Relaxed structures from a DFT study of Mg on Co's site in CoSi (P213)

They can include metastable forms and reference structures, such as a clean host or a free molecule. Learned potentials proposed many of the starting structures, and made any amorphous part.

A periodic cell (Co63MgSi64), relaxed in PBEsol:
128
Lattice="0 8.7707 8.7707 8.7707 0 8.7707 8.7707 8.7707 0" pbc="T T T"
Co 5.024 5.032 0.639
Mg 0.675 0.678 0.676
Co 8.137 7.261 1.524
Co 3.768 2.868 1.551
Co 5.936 3.753 2.836
Co 10.329 8.191 2.765
Co 1.549 3.771 2.867
Si 5.068 5.894 2.882
Co 5.905 8.113 2.852
Si 9.459 10.355 3.048
Si 3.705 3.708 3.707
Co 7.22 5.953 3.732
Si 8.084 8.104 3.678
Co 2.865 1.552 3.769
Co 2.834 5.94 3.752
Co 7.197 10.328 3.761
Co 5.029 0.641 5.025
Co 0.638 5.027 5.031
Co 5.029 5.032 5.031
Co 9.406 5.035 5.019
Co 5.017 9.409 5.033
Si 5.891 2.884 5.07
Si 5.885 7.264 5.079
Si 10.271 7.262 5.072
Co 9.412 9.395 5.058
Si 10.293 11.661 5.103
Co 3.75 2.837 5.938
Co 8.11 2.854 5.907
Si 2.881 5.072 5.893
Si 7.261 5.08 5.887
Co 8.124 7.221 5.93
Co 12.511 7.215 5.933
Si 7.256 9.452 5.899
Si 11.66 9.454 5.905
Co 8.129 11.599 5.937
Co 3.73 7.224 5.951
Co 5.95 3.734 7.222
Co 10.325 3.763 7.199
Co 5.928 8.127 7.22
Co 10.318 8.127 7.218
Co 14.687 8.133 7.201
Co 5.931 12.514 7.213
Co 10.321 12.51 7.226
Si 5.077 5.888 7.263
Si 9.448 5.9 7.257
Co 1.522 8.14 7.261
Si 5.071 10.274 7.261
Si 9.454 10.275 7.274
Si 13.844 10.281 7.259
Si 9.446 14.643 7.263
Co 7.259 1.525 8.139
Si 8.101 3.68 8.086
Co 2.851 5.908 8.112
Co 7.218 5.931 8.126
Co 11.596 5.939 8.13
Si 3.677 8.087 8.103
Si 8.079 8.082 8.08
Si 12.457 8.079 8.078
Co 7.217 10.322 8.126
Co 11.603 10.323 8.13
Si 8.077 12.46 8.078
Si 12.475 12.461 8.081
Co 7.199 14.69 8.131
Co 2.763 10.332 8.189
Co 5.032 5.02 9.408
Co 9.391 5.06 9.414
Si 14.64 7.265 9.448
Co 5.057 9.415 9.393
Co 9.408 9.411 9.41
Co 13.769 9.419 9.398
Si 14.664 11.65 9.445
Co 9.396 13.772 9.418
Si 10.352 3.05 9.461
Si 5.897 7.259 9.45
Si 10.272 7.275 9.455
Si 10.276 11.641 9.458
Si 5.904 11.663 9.453
Si 10.298 15.887 9.461
Co 8.187 2.767 10.331
Si 7.259 5.074 10.273
Si 11.658 5.104 10.295
Co 3.76 7.201 10.327
Co 8.124 7.22 10.32
Co 12.507 7.227 10.323
Si 7.272 9.457 10.274
Si 11.638 9.46 10.277
Si 15.884 9.462 10.3
Co 8.128 11.607 10.322
Co 12.516 11.602 10.32
Si 7.258 13.847 10.279
Si 11.664 13.82 10.278
Si 3.047 9.462 10.354
Co 5.935 8.132 11.597
Co 10.32 8.131 11.605
Si 9.457 10.279 11.64
Co 10.319 12.519 11.6
Co 14.718 12.507 11.59
Si 9.443 14.667 11.649
Si 13.846 14.654 11.647
Si 9.451 5.907 11.661
Si 5.101 10.296 11.659
Si 13.817 10.279 11.665
Co 7.211 5.934 12.512
Si 8.076 8.08 12.459
Si 12.458 8.083 12.477
Co 7.224 10.324 12.508
Co 11.598 10.322 12.518
Si 8.08 12.478 12.46
Si 12.465 12.468 12.467
Si 16.839 12.484 12.477
Co 11.589 14.721 12.506
Si 12.475 16.842 12.482
Si 10.277 7.261 13.845
Co 9.416 9.4 13.771
Si 14.651 11.648 13.847
Si 10.276 11.667 13.819
Co 13.787 13.791 13.789
Si 14.655 16.03 13.833
Si 7.262 9.449 14.642
Co 8.129 7.202 14.689
Si 11.647 9.446 14.666
Co 12.504 11.592 14.72
Si 11.645 13.849 14.652
Si 16.027 13.835 14.657
Si 9.459 10.301 15.885
Si 13.831 14.658 16.029
Si 12.481 12.478 16.841
Si 16.801 16.804 16.803
